Relaxed point defects in AlIn3As4 (P-43m)

Each is one defect in a periodic cell, named by the atoms that it adds and removes. Nearby atoms may have rearranged, and its site needn't be the most stable one. Unless it was free, the lattice is the bulk crystal's, which may come from another functional.

One As vacancy (Al6As23In18, charge +3), relaxed in r2SCAN+rVV10:
47
Lattice="-5.9725 -5.9725 5.9725 -5.9725 5.9725 5.9725 -5.9725 0 -11.945" pbc="T T T"
As -7.439 -1.463 -10.466
As -7.423 1.377 -7.411
In -8.648 -2.691 -6.246
In -8.991 2.945 -5.953
Al -5.927 0.05 -5.947
As -7.331 -1.381 -4.488
As -10.507 1.389 -4.541
As -4.531 1.459 -4.536
In -8.936 0.035 -2.979
In -3.014 -0.013 -3.011
In -11.913 2.946 -3.023
In -12.213 -2.688 -2.688
As -10.445 -1.38 -1.372
As -4.536 -1.416 -1.424
As -13.36 1.378 -1.448
As -7.396 1.451 -1.437
As -10.56 4.539 -1.434
Al -5.996 -0.012 -0.021
Al -11.892 0.052 0.049
In -8.943 2.984 0.01
In -8.94 -2.99 0.051
As -13.365 -1.438 1.371
As -7.389 -1.425 1.438
As -4.591 1.42 1.415
As -7.408 4.559 1.426
As -10.466 1.438 1.458
In -5.97 -3.02 2.933
In -11.929 -2.983 2.992
In -8.932 -0.018 3.006
In -3.06 0.017 2.951
In -11.872 2.98 2.987
In -6.01 2.967 2.957
In -14.636 -0.259 3.266
As -7.433 -4.51 4.513
As -4.599 -1.454 4.537
As -10.512 -1.425 4.538
As -4.511 4.51 4.513
As -7.395 1.427 4.55
As -13.316 1.489 4.587
Al -6.32 5.63 5.637
In -8.977 2.965 5.946
In -9.026 -3.023 5.971
Al -11.92 -0.018 5.988
Al -5.974 0.018 5.976
As -7.421 -1.45 7.347
As -10.508 1.426 7.384
In -8.985 0.011 8.912

One As vacancy (Al6As23In18, charge -3), relaxed in r2SCAN+rVV10:
47
Lattice="-5.9725 -5.9725 5.9725 -5.9725 5.9725 5.9725 -5.9725 0 -11.945" pbc="T T T"
As -7.305 -1.266 -10.553
In -8.953 -0.072 -8.844
As -7.444 1.469 -7.351
As -10.445 -1.578 -7.261
Al -6.086 -0.072 -5.966
Al -11.799 -5.492 -5.861
Al -11.916 -0.074 -5.935
In -8.974 3.069 -5.938
In -9.322 -3.74 -5.768
As -7.551 -1.639 -4.669
As -4.622 1.436 -4.561
As -13.23 -1.592 -4.467
As -10.506 1.439 -4.528
In -11.713 -3.712 -3.33
In -6.012 -2.964 -3.007
In -14.782 -0.077 -2.962
In -8.974 -0.136 -3.027
In -3.021 0.022 -3.028
In -11.906 3.081 -2.996
As -10.617 -1.614 -1.58
As -7.433 1.41 -1.48
As -13.293 1.466 -1.452
As -10.448 4.72 -1.518
As -4.533 -1.422 -1.429
As -16.524 -1.284 -1.346
Al -11.915 -0.075 -0.093
In -8.987 3.037 -0.082
In -8.987 -2.961 -0.031
Al -5.966 0.047 -0.004
As -7.407 -1.395 1.423
As -10.513 1.435 1.383
As -7.389 4.529 1.433
As -13.462 -1.263 1.485
As -4.513 1.423 1.48
In -15.102 0.594 2.811
In -12.02 -2.916 2.947
In -5.946 -2.939 2.995
In -8.953 0.056 2.994
In -5.923 3.029 3.051
As -7.45 -4.499 4.474
As -10.525 -1.411 4.552
As -13.314 1.448 4.615
As -7.362 1.429 4.59
In -8.933 -2.953 5.985
Al -11.897 0.038 6.029
In -8.887 3.051 6.027
As -10.415 1.432 7.462

One As vacancy (Al6As23In18, charge +1), relaxed in r2SCAN+rVV10:
47
Lattice="-5.9725 -5.9725 5.9725 -5.9725 5.9725 5.9725 -5.9725 0 -11.945" pbc="T T T"
As -7.445 -1.474 -10.461
In -8.971 -0.038 -8.859
As -7.335 1.459 -7.462
As -10.476 -1.548 -7.259
Al -11.933 -0.026 -5.956
Al -5.984 -0.006 -6.009
In -8.922 2.983 -5.949
In -9.059 -3.163 -5.635
As -4.609 1.488 -4.565
As -13.274 -1.524 -4.514
As -7.384 -1.447 -4.532
As -10.502 1.417 -4.532
In -11.658 -3.094 -3.068
In -14.845 -0.016 -2.983
In -8.905 0.018 -2.977
In -3.061 0.029 -3.036
In -11.911 2.986 -2.946
As -10.477 4.689 -1.551
As -16.452 -1.453 -1.453
As -10.447 -1.428 -1.421
As -4.523 -1.421 -1.42
As -13.419 1.467 -1.353
As -7.379 1.462 -1.424
In -8.955 3.066 -0.073
In -8.908 -2.994 0.025
Al -11.95 -0.01 -0.024
Al -5.971 -0.001 0.004
As -13.457 -1.31 1.447
As -10.489 1.461 1.372
As -7.42 4.572 1.432
As -7.362 -1.442 1.459
As -4.535 1.385 1.478
In -15.086 0.381 2.779
In -5.907 -2.996 2.998
In -11.99 -2.903 2.992
In -8.947 0.023 2.957
In -11.9 2.986 2.995
In -6.003 2.97 2.961
As -7.448 -4.51 4.508
As -10.486 -1.416 4.544
As -13.372 1.441 4.517
As -7.387 1.412 4.555
Al -6.309 5.651 5.661
In -8.981 -2.993 6.024
Al -11.953 -0.011 5.95
In -8.984 2.94 5.968
As -10.499 1.376 7.418

One As vacancy (Al6As23In18, charge -1), relaxed in r2SCAN+rVV10:
47
Lattice="-5.9725 -5.9725 5.9725 -5.9725 5.9725 5.9725 -5.9725 0 -11.945" pbc="T T T"
Al -6.198 0.236 -11.67
In -9.048 -0.129 -8.739
As -7.436 1.468 -7.44
As -10.479 -1.678 -7.108
Al -5.946 0.041 -6.081
In -8.977 3.042 -5.977
Al -11.958 -0.073 -5.89
In -8.849 -3.357 -5.541
As -7.3 -1.416 -4.595
As -4.537 1.47 -4.589
As -10.494 1.427 -4.539
As -13.389 -1.484 -4.448
In -11.966 -3.616 -3.572
In -8.941 -0.084 -3.013
In -3.018 0.024 -3.009
In -11.88 3.046 -2.98
In -14.918 -0.009 -2.876
As -10.582 -1.702 -1.729
As -10.386 4.795 -1.673
As -4.516 -1.406 -1.395
As -13.288 1.448 -1.42
As -7.408 1.417 -1.448
As -16.598 -1.226 -1.204
Al -11.848 -0.143 -0.187
In -8.947 -2.951 -0.086
In -8.962 3.101 -0.128
Al -5.967 0.042 0.056
As -10.486 1.431 1.293
As -13.332 -1.387 1.37
As -7.385 -1.444 1.443
As -7.403 4.553 1.44
As -1.534 -1.447 1.525
As -4.544 1.431 1.572
In -14.849 0.465 2.572
In -8.95 0.047 2.942
In -11.969 -2.976 2.959
In -11.868 3.005 2.966
In -5.964 -2.99 3.061
In -5.972 3.078 3.103
As -10.542 -1.394 4.517
As -13.316 1.456 4.52
As -7.508 -4.495 4.561
As -7.379 1.403 4.585
In -9.032 -2.929 6.019
Al -11.949 0.02 5.979
In -8.97 2.952 6.004
As -10.514 1.405 7.46

One As vacancy (Al6As23In18, charge -2, atomic moments summing to 0.5 μB), relaxed in r2SCAN+rVV10:
47
Lattice="-5.9725 -5.9725 5.9725 -5.9725 5.9725 5.9725 -5.9725 0 -11.945" pbc="T T T"
In -9.008 -0.092 -8.789
As -7.429 1.479 -7.412
As -10.468 -1.624 -7.191
Al -6.003 0.004 -6.034
In -8.968 3.056 -5.96
Al -11.941 -0.079 -5.902
Al -12.046 -5.664 -5.777
In -9 -3.452 -5.636
As -7.393 -1.488 -4.616
As -4.582 1.473 -4.581
As -10.493 1.433 -4.539
As -13.285 -1.567 -4.441
In -11.791 -3.737 -3.495
In -8.958 -0.097 -3.006
In -3.034 0.027 -3.026
In -11.89 3.058 -2.993
In -14.849 -0.057 -2.921
As -10.595 -1.664 -1.656
As -10.419 4.749 -1.593
As -7.415 1.419 -1.458
As -4.527 -1.414 -1.413
As -13.283 1.449 -1.447
As -16.564 -1.249 -1.265
In -8.957 -2.946 -0.06
Al -11.879 -0.116 -0.141
In -8.979 3.062 -0.1
Al -5.962 0.048 0.029
As -10.498 1.425 1.339
As -7.385 -1.42 1.438
As -13.418 -1.302 1.433
As -7.406 4.541 1.439
As -1.466 -1.385 1.463
As -4.531 1.435 1.528
In -15.02 0.553 2.689
In -5.951 -2.978 3.031
In -12.004 -2.931 2.951
In -8.949 0.046 2.971
In -11.919 3.001 2.967
In -5.951 3.06 3.082
As -7.495 -4.498 4.513
As -10.534 -1.403 4.538
As -7.369 1.41 4.591
As -13.324 1.452 4.559
In -8.979 -2.935 6.01
Al -11.936 0.023 5.997
In -8.947 2.982 6.009
As -10.471 1.4 7.459

One As vacancy (Al6As23In18, charge -4, atomic moments summing to 0.5 μB), relaxed in r2SCAN+rVV10:
47
Lattice="-5.9725 -5.9725 5.9725 -5.9725 5.9725 5.9725 -5.9725 0 -11.945" pbc="T T T"
As -7.307 -1.311 -10.547
In -8.922 -0.038 -8.871
As -7.36 1.488 -7.414
As -10.446 -1.503 -7.305
Al -6.068 -0.061 -5.967
Al -11.927 -0.034 -5.963
In -8.927 3.025 -5.972
Al -11.692 -5.579 -5.766
In -9.411 -3.626 -5.68
As -7.543 -1.585 -4.651
As -4.578 1.42 -4.559
As -13.252 -1.525 -4.482
As -10.507 1.455 -4.535
In -11.619 -3.608 -3.428
In -6.046 -2.962 -2.996
In -8.984 -0.107 -3.013
In -14.803 -0.05 -2.955
In -2.981 0.033 -2.994
In -11.942 3.034 -2.96
As -10.623 -1.56 -1.547
As -7.423 1.417 -1.461
As -10.467 4.657 -1.483
As -4.539 -1.429 -1.432
As -16.498 -1.333 -1.362
As -13.364 1.484 -1.384
In -8.984 -2.967 -0.061
Al -11.933 -0.054 -0.069
In -8.996 3.016 -0.052
Al -5.96 0.038 -0.003
As -7.408 -1.406 1.418
As -10.53 1.438 1.413
As -4.501 1.429 1.449
As -7.389 4.526 1.432
As -13.439 -1.315 1.484
In -15.213 0.46 2.711
In -11.989 -2.943 2.942
In -5.952 -2.935 3.02
In -8.958 0.045 2.99
In -5.905 3.023 3.027
As -7.381 -4.54 4.544
As -13.383 1.393 4.545
As -10.522 -1.415 4.553
As -7.385 1.455 4.564
In -8.905 -2.946 5.978
Al -11.931 0.048 6.002
In -8.916 3.04 6.045
As -10.464 1.425 7.459

One Al vacancy (Al5As24In18, charge -3), loosely relaxed in r2SCAN+rVV10:
47
Lattice="-5.9725 -5.9725 5.9725 -5.9725 5.9725 5.9725 -5.9725 0 -11.945" pbc="T T T"
In -8.884 -0.125 -9.03
As -10.506 -1.439 -7.406
As -7.407 1.426 -7.435
In -9.027 3.027 -6.101
Al -5.978 0.005 -6
In -9.037 -3.057 -5.89
As -10.671 -4.695 -4.693
As -13.2 4.686 -4.711
As -7.403 -1.435 -4.551
As -4.538 1.423 -4.538
As -10.518 1.455 -4.546
In -11.863 -3.052 -3.064
In -5.955 -2.959 -2.965
In -8.969 0.013 -3.003
In -12.065 3.028 -3.048
In -2.906 0.095 -2.921
As -10.524 4.539 -1.462
As -10.529 -1.424 -1.435
As -4.498 -1.426 -1.416
As -13.405 1.426 -1.437
As -7.399 1.436 -1.432
In -8.956 -2.975 -0.002
Al -11.974 0.01 -0.005
Al -5.939 0.01 0.005
In -8.958 3.019 -0.003
As -13.416 -1.429 1.413
As -7.382 -1.428 1.434
As -10.514 1.436 1.429
As -4.503 1.426 1.432
As -7.391 4.536 1.459
In -15.005 0.096 2.916
In -11.955 -2.959 2.961
In -8.941 0.012 2.998
In -5.846 3.028 3.04
In -6.042 -3.055 3.058
As -10.508 -1.433 4.547
As -13.374 1.423 4.534
As -7.391 1.454 4.54
As -7.237 -4.699 4.687
As -4.714 4.689 4.703
In -8.872 -3.059 5.881
Al -11.936 0.003 5.996
Al -5.97 -0.005 5.971
In -8.886 3.026 6.089
As -7.406 -1.442 7.403
As -10.503 1.424 7.425
In -9.026 -0.124 9.024

One Al vacancy (Al5As24In18, charge -2, atomic moments summing to 0.5 μB), relaxed in r2SCAN+rVV10:
47
Lattice="-5.9725 -5.9725 5.9725 -5.9725 5.9725 5.9725 -5.9725 0 -11.945" pbc="T T T"
As -7.293 -1.304 -10.588
As -7.422 1.423 -7.421
In -9.007 3.055 -6.09
In -9.017 -3.069 -5.952
Al -11.942 0.009 -5.973
Al -5.986 -0.002 -6.002
As -10.616 -4.69 -4.632
As -7.421 -1.452 -4.566
As -4.557 1.424 -4.552
As -10.501 1.465 -4.562
In -11.904 -3.061 -3.048
In -5.959 -2.963 -2.978
In -8.971 0.001 -3.008
In -11.985 3.027 -3.025
In -2.931 0.109 -2.944
As -13.394 1.415 -1.467
As -10.533 -1.435 -1.446
As -4.51 -1.413 -1.439
As -7.401 1.429 -1.44
As -10.502 4.546 -1.447
As -16.62 -1.262 -1.281
In -8.962 -2.978 -0.004
Al -11.958 0.011 -0.004
Al -5.95 0.009 0.005
In -8.942 3.011 0.002
As -13.397 -1.427 1.418
As -7.385 -1.435 1.432
As -10.5 1.435 1.431
As -4.524 1.439 1.437
As -7.393 4.558 1.463
In -14.961 0.07 2.945
In -6.061 -3.082 3.047
In -11.944 -2.961 2.969
In -2.966 -0.086 2.956
In -8.937 0.003 3.001
In -5.865 3.06 3.034
As -4.571 -1.465 4.543
As -13.362 1.433 4.543
As -7.381 1.473 4.54
As -10.508 -1.427 4.558
As -7.281 -4.71 4.677
In -8.893 -3.067 5.881
Al -11.93 0.012 5.998
In -8.905 3.04 6.037
As -7.392 -1.459 7.372
As -10.488 1.428 7.435
In -8.998 -0.145 8.993

One In vacancy (Al6As24In17, charge -3), loosely relaxed in r2SCAN+rVV10:
47
Lattice="-5.9725 -5.9725 5.9725 -5.9725 5.9725 5.9725 -5.9725 0 -11.945" pbc="T T T"
In -8.834 0.073 -8.851
As -7.121 1.618 -7.608
As -10.491 -1.404 -7.402
In -8.83 2.88 -6.061
Al -6.067 0.045 -6.023
In -9.087 -3.092 -5.888
Al -11.991 -0.053 -5.906
As -7.469 -1.424 -4.557
As -10.487 1.441 -4.564
As -4.553 1.432 -4.56
As -13.103 -1.615 -4.359
As -10.796 -4.352 -4.338
In -14.797 -0.094 -3.07
In -6.028 -2.977 -3.006
In -2.987 0.03 -2.988
In -11.943 2.979 -2.987
In -5.994 2.994 -2.997
In -9.089 -0.092 -2.906
As -10.785 -1.609 -1.613
As -16.418 -1.422 -1.417
As -4.554 -1.428 -1.437
As -13.401 1.441 -1.411
As -7.422 1.402 -1.44
As -10.52 4.559 -1.421
In -9.078 -2.889 -0.101
Al -11.9 -0.051 -0.065
Al -5.959 0.027 0.024
In -8.962 2.989 -0.01
Al -17.821 0.045 0.051
As -13.398 -1.406 1.427
As -7.413 -1.444 1.407
As -1.423 -1.417 1.419
As -10.525 1.431 1.428
As -4.479 1.432 1.441
As -7.391 4.542 1.437
In -15.053 0.075 2.873
In -5.949 -2.98 2.995
In -8.958 0.004 2.986
In -5.915 2.997 3.006
As -13.437 1.431 4.53
As -7.389 1.431 4.545
As -7.39 -4.544 4.557
As -10.503 -1.442 4.567
Al -11.958 0.026 5.95
In -8.956 2.989 5.979
In -8.836 -2.892 6.069
As -10.494 1.403 7.411

One In vacancy (Al6As24In17, charge -2, atomic moments summing to 0.5 μB), loosely relaxed in r2SCAN+rVV10:
47
Lattice="-5.9725 -5.9725 5.9725 -5.9725 5.9725 5.9725 -5.9725 0 -11.945" pbc="T T T"
In -8.811 0.075 -8.871
As -7.099 1.618 -7.594
As -10.481 -1.399 -7.423
In -8.812 2.892 -6.057
Al -6.057 0.034 -6.014
In -9.104 -3.083 -5.892
Al -11.937 -0.023 -5.935
As -7.468 -1.436 -4.569
As -10.477 1.461 -4.569
As -4.569 1.425 -4.542
As -13.095 -1.555 -4.378
As -10.815 -4.35 -4.346
In -6.026 -2.982 -3.006
In -14.814 -0.08 -3.036
In -9.074 -0.081 -2.951
In -2.984 0.024 -2.986
In -11.943 2.986 -2.986
In -5.991 2.999 -2.973
As -10.791 -1.551 -1.589
As -16.416 -1.43 -1.406
As -4.556 -1.433 -1.442
As -7.431 1.392 -1.437
As -13.414 1.46 -1.409
As -10.521 4.552 -1.412
In -9.093 -2.946 -0.105
Al -17.826 0.038 0.045
Al -11.961 -0.021 -0.035
Al -5.962 0.015 0.016
In -8.959 2.984 -0.006
As -7.437 -1.449 1.384
As -10.526 1.422 1.424
As -4.485 1.423 1.448
As -7.389 4.536 1.442
As -13.407 -1.403 1.452
In -15.076 0.075 2.889
In -5.951 -2.972 2.974
In -8.958 -0.004 2.985
In -5.914 2.993 3.006
As -7.372 -4.547 4.545
As -13.431 1.419 4.521
As -7.389 1.423 4.545
As -10.482 -1.445 4.587
Al -11.958 0.014 5.959
In -8.959 2.984 5.974
In -8.821 -2.94 6.075
As -10.49 1.397 7.407
As -7.392 4.55 7.383

One interstitial As atom (Al6As25In18, charge +3), relaxed in r2SCAN+rVV10:
49
Lattice="-5.9725 -5.9725 5.9725 -5.9725 5.9725 5.9725 -5.9725 0 -11.945" pbc="T T T"
As -7.443 1.39 -7.344
As -11.933 -3.019 -5.964
In -8.771 -3.013 -5.968
Al -5.967 -0.023 -5.953
Al -11.949 5.843 -5.963
In -8.971 2.981 -5.94
As -4.568 1.44 -4.557
As -10.504 -4.587 -4.521
As -7.368 -1.423 -4.492
As -10.491 1.417 -4.524
As -13.374 4.465 -4.535
In -3.096 -0.107 -3.103
In -8.951 -0.009 -2.977
In -11.905 2.965 -2.99
In -6.001 2.959 -2.987
In -11.949 -2.995 -2.8
As -13.308 1.368 -1.465
As -10.479 -1.412 -1.393
As -4.547 -1.431 -1.412
As -7.418 1.428 -1.432
As -10.538 4.532 -1.419
In -8.963 -3.018 0.001
Al -11.915 -0.014 0.036
Al -6.006 -0.013 -0.026
In -8.961 2.973 0
As -13.372 -1.439 1.417
As -7.441 -1.417 1.396
As -10.505 1.433 1.437
As -7.384 4.526 1.42
As -4.62 1.378 1.469
In -5.985 -3.002 2.815
In -2.89 0.06 2.885
In -8.97 -0.011 2.973
In -11.919 2.963 2.996
In -6.018 2.97 2.999
In -14.81 -0.11 3.112
As -7.42 -4.59 4.532
As -10.552 -1.42 4.496
As -4.534 -1.433 4.533
As -7.432 1.415 4.526
As -4.549 4.476 4.54
As -13.348 1.442 4.568
In -8.957 2.978 5.939
In -9.146 -3.017 5.964
Al -11.949 -0.025 5.964
Al -5.976 0.102 5.975
As -7.414 -1.437 7.411
As -10.478 1.39 7.356
In -9.056 0.055 9.055

One interstitial As atom (Al6As25In18, charge -1), loosely relaxed in r2SCAN+rVV10:
49
Lattice="-5.9725 -5.9725 5.9725 -5.9725 5.9725 5.9725 -5.9725 0 -11.945" pbc="T T T"
As -7.415 1.406 -7.498
In -9.005 -2.942 -6.055
Al -5.962 0.071 -6.025
In -8.953 2.924 -6.015
As -11.432 -4.07 -5.423
As -7.39 -1.333 -4.634
As -10.543 1.437 -4.559
As -9.633 -3.886 -3.618
In -3.14 -0.068 -3.145
In -6.142 -2.97 -2.985
In -8.992 -0.019 -3.027
In -12.026 2.92 -2.994
In -5.967 2.979 -2.983
In -11.979 -2.884 -2.905
As -4.62 -1.449 -1.477
As -7.431 1.416 -1.474
As -13.435 1.4 -1.389
As -10.594 4.461 -1.418
As -10.558 -1.284 -1.335
In -8.938 -2.949 -0.078
Al -5.991 0.007 -0.044
In -8.993 2.927 -0.015
Al -11.966 0.086 0.1
As -10.535 -4.469 1.333
As -4.546 1.464 1.31
As -13.38 -1.479 1.405
As -7.414 -1.402 1.402
As -7.43 4.492 1.393
As -10.567 1.495 1.513
In -3.017 0.038 2.847
In -5.999 2.914 2.923
In -6.036 -2.969 3.015
In -9.004 -0.017 2.958
In -14.864 -0.202 3.116
As -7.542 -4.661 4.354
As -4.554 -1.325 4.45
As -7.448 1.416 4.502
As -4.538 4.432 4.457
As -10.497 -1.449 4.554
As -13.317 1.338 4.642
Al -6.121 5.755 5.777
In -8.853 -3.008 5.917
Al -5.995 0.027 5.939
In -9.043 2.938 5.917
Al -11.887 -0.038 6.043
As -7.43 -1.355 7.408
As -10.553 1.459 7.449
As -7.475 4.443 7.361
In -9.009 0.024 8.955

One interstitial As atom (Al6As25In18, charge -3), relaxed in r2SCAN+rVV10:
49
Lattice="-5.9725 -5.9725 5.9725 -5.9725 5.9725 5.9725 -5.9725 0 -11.945" pbc="T T T"
In -8.89 -0.043 -8.926
As -7.322 1.598 -7.598
As -10.509 -1.424 -7.356
Al -5.816 0.266 -6.199
Al -11.945 0.034 -5.968
In -8.892 2.962 -5.962
In -8.982 -2.945 -5.779
As -10.809 -4.835 -4.887
As -7.148 -1.105 -4.841
As -13.297 -1.416 -4.522
As -10.47 1.403 -4.53
As -8.892 -3.095 -3.106
In -11.65 -2.951 -3.124
In -3.126 -0.033 -3.126
In -6.218 -2.929 -2.97
In -8.894 -0.179 -3.045
In -11.914 2.979 -2.98
In -5.977 2.98 -2.99
In -14.823 -0.036 -2.848
As -4.632 -1.439 -1.459
As -10.436 4.622 -1.537
As -7.419 1.398 -1.45
As -13.39 1.532 -1.326
As -10.626 -1.205 -1.245
In -8.812 -2.95 -0.217
Al -5.955 0.032 0.006
In -9.003 2.978 -0.045
Al -12 0.148 0.155
As -10.427 -4.368 1.313
As -7.368 -1.417 1.418
As -4.462 1.377 1.425
As -13.403 -1.379 1.487
As -7.419 4.388 1.516
As -10.558 1.551 1.552
In -14.94 0.216 2.911
In -5.97 -3.005 3.016
In -9.014 -0.042 2.966
In -5.964 2.823 2.992
As -7.497 -4.653 4.41
As -4.548 4.406 4.49
As -10.447 -1.537 4.603
As -7.467 1.375 4.554
As -13.109 1.151 4.812
Al -6.198 5.716 5.78
In -9.121 2.883 5.944
In -8.829 -3.049 5.994
Al -11.814 -0.219 6.204
As -7.52 4.374 7.364
As -10.464 1.32 7.552

One interstitial As atom (Al6As25In18, charge -2, atomic moments summing to 0.5 μB), loosely relaxed in r2SCAN+rVV10:
49
Lattice="-5.9725 -5.9725 5.9725 -5.9725 5.9725 5.9725 -5.9725 0 -11.945" pbc="T T T"
In -8.892 -0.035 -8.927
As -7.314 1.581 -7.576
As -10.516 -1.417 -7.368
Al -5.816 0.273 -6.154
In -8.898 2.96 -5.977
In -8.976 -2.946 -5.849
As -10.778 -4.802 -4.838
As -7.186 -1.12 -4.812
As -13.309 -1.416 -4.525
As -10.484 1.424 -4.539
As -8.84 -3.077 -3.182
In -11.673 -2.928 -3.109
In -3.081 -0.023 -3.08
In -6.156 -2.918 -3.001
In -8.905 -0.092 -3.037
In -11.927 2.978 -2.973
In -5.96 2.975 -2.993
In -14.86 -0.033 -2.888
As -4.621 -1.43 -1.452
As -10.462 4.614 -1.506
As -7.406 1.415 -1.44
As -13.399 1.505 -1.353
As -10.61 -1.216 -1.276
In -8.822 -2.927 -0.207
Al -5.957 0.028 0.015
In -9.006 2.973 -0.036
Al -12.005 0.137 0.131
As -10.4 -4.38 1.335
As -7.371 -1.419 1.425
As -4.469 1.382 1.431
As -13.39 -1.405 1.469
As -10.556 1.521 1.528
As -7.434 4.379 1.527
In -14.921 0.153 2.921
In -5.969 -3.01 3.012
In -9.01 -0.044 2.973
In -5.963 2.826 3.001
As -7.446 -4.649 4.469
As -4.548 4.415 4.494
As -10.452 -1.534 4.598
As -7.464 1.373 4.555
As -13.135 1.196 4.768
Al -6.17 5.685 5.844
In -9.121 2.876 5.937
In -8.841 -3.048 5.998
Al -5.979 0.029 5.98
Al -11.869 -0.248 6.173
As -7.536 4.36 7.383
As -10.51 1.317 7.504

One interstitial In atom (Al6As24In19, charge +3), relaxed in r2SCAN+rVV10:
49
Lattice="-5.9725 -5.9725 5.9725 -5.9725 5.9725 5.9725 -5.9725 0 -11.945" pbc="T T T"
As -7.376 1.369 -7.45
In -8.958 -2.806 -5.977
Al -5.968 0.006 -5.952
In -8.958 2.807 -5.98
As -4.532 1.433 -4.563
As -10.58 -4.505 -4.499
As -7.362 -1.41 -4.507
As -10.538 1.373 -4.502
In -11.865 3.116 -3.116
In -8.919 0.004 -2.973
In -3.014 -0.013 -2.988
In -12.025 -2.856 -2.86
In -5.854 2.87 -2.861
As -13.31 1.463 -1.479
As -10.44 -1.428 -1.413
As -4.557 -1.424 -1.442
As -7.412 1.417 -1.397
As -10.54 4.499 -1.374
In -8.923 -2.988 0.037
In -14.931 0.01 0.002
Al -11.797 0.018 0.011
Al -5.972 -0.024 -0.002
Al -0.145 0.02 -0.015
In -8.934 2.977 0.026
As -7.387 -1.427 1.436
As -1.502 -1.431 1.405
As -4.53 1.419 1.39
As -7.413 4.577 1.427
As -13.314 -1.471 1.458
As -10.473 1.448 1.468
In -6.088 2.87 2.857
In -5.993 -2.992 2.976
In -8.93 -0.015 2.98
In -3.024 0.003 2.961
In -11.921 2.98 2.991
In -14.929 -0.004 3.167
As -7.442 -4.525 4.499
As -10.503 -1.393 4.543
As -4.581 -1.407 4.5
As -4.595 4.507 4.504
As -7.41 1.43 4.557
As -13.342 1.463 4.567
In -8.98 -2.994 5.94
Al -5.974 0.005 5.949
In -8.993 2.983 5.925
Al -11.945 -0.003 5.972
As -7.376 -1.472 7.342
As -10.546 1.465 7.372
In -8.958 -0.002 8.77

In in place of one As atom (Al6As23In19, charge -2), loosely relaxed in r2SCAN+rVV10:
48
Lattice="-5.9725 -5.9725 5.9725 -5.9725 5.9725 5.9725 -5.9725 0 -11.945" pbc="T T T"
In -8.913 0.041 -8.994
As -7.397 1.475 -7.407
Al -5.966 0.022 -6.012
In -8.943 2.983 -5.955
In -8.971 -2.938 -5.927
In -10.584 -4.621 -4.626
As -7.362 -1.367 -4.551
As -4.526 1.439 -4.593
As -13.386 -1.362 -4.513
As -10.516 1.437 -4.548
In -6.012 -2.97 -2.977
In -11.868 -2.943 -2.994
In -8.966 -0.001 -2.991
In -3.01 -0.003 -3.045
In -11.926 2.987 -2.986
In -14.921 0.039 -2.929
As -10.521 -1.359 -1.374
As -4.538 -1.438 -1.444
As -7.396 1.431 -1.434
As -13.346 1.478 -1.41
As -10.492 4.51 -1.394
In -8.937 -2.956 -0.022
Al -11.967 0.022 0.041
Al -5.963 -0.006 -0.027
In -8.987 2.938 0.021
As -7.387 -1.41 1.435
As -4.508 1.414 1.357
As -7.408 4.497 1.424
As -13.352 -1.45 1.472
As -10.538 1.424 1.486
In -5.944 2.918 2.927
In -11.913 -3.007 2.972
In -5.956 -2.951 3.024
In -14.934 0.036 3.009
In -8.964 -0.009 3
As -7.446 -4.561 4.476
As -4.506 -1.348 4.507
As -7.413 1.44 4.529
As -4.545 4.459 4.475
As -10.508 -1.441 4.56
As -13.335 1.415 4.592
Al -6.06 5.848 5.857
In -8.897 -2.961 5.978
Al -11.94 -0.016 6.009
Al -5.977 0.012 5.96
In -9.016 2.93 5.988
As -7.452 4.47 7.376
As -10.55 1.409 7.453

In in place of one As atom (Al6As23In19, charge -1, atomic moments summing to 0.6 μB), relaxed in r2SCAN+rVV10:
48
Lattice="-5.9725 -5.9725 5.9725 -5.9725 5.9725 5.9725 -5.9725 0 -11.945" pbc="T T T"
In -8.959 -0.007 -8.953
As -10.465 -1.454 -7.354
As -7.478 1.455 -7.355
Al -11.943 -0.032 -5.957
Al -5.989 0.04 -6.005
In -8.829 -3.045 -5.924
In -9.01 3.016 -5.949
In -10.645 -4.618 -4.645
As -4.562 1.464 -4.587
As -13.355 -1.44 -4.492
As -7.345 -1.389 -4.54
As -10.523 1.426 -4.542
In -3.035 0.006 -3.063
In -5.958 -2.953 -2.969
In -14.911 0.006 -2.962
In -8.963 -0.009 -3.003
In -11.918 3.026 -3.029
In -11.906 -3.019 -2.883
As -13.289 1.442 -1.476
As -10.503 4.601 -1.464
As -10.499 -1.385 -1.383
As -4.52 -1.42 -1.431
As -7.41 1.436 -1.449
In -8.936 -2.943 0.021
Al -11.927 0.026 0.014
Al -5.971 0.003 -0.027
In -8.991 2.991 -0.034
As -13.374 -1.406 1.431
As -4.521 1.397 1.387
As -7.421 4.509 1.418
As -7.373 -1.401 1.452
As -10.518 1.453 1.452
In -5.975 2.91 2.926
In -11.947 -2.972 2.979
In -5.948 -2.964 3.019
In -8.962 0.008 2.994
In -14.822 0.123 3.033
As -7.479 -4.542 4.445
As -4.576 4.481 4.456
As -10.507 -1.434 4.557
As -7.396 1.41 4.551
As -13.292 1.474 4.631
Al -6.118 5.858 5.8
In -8.919 -2.98 5.985
Al -11.927 -0.025 6.016
In -9 2.927 5.98
As -10.528 1.408 7.445
As -7.468 4.497 7.372
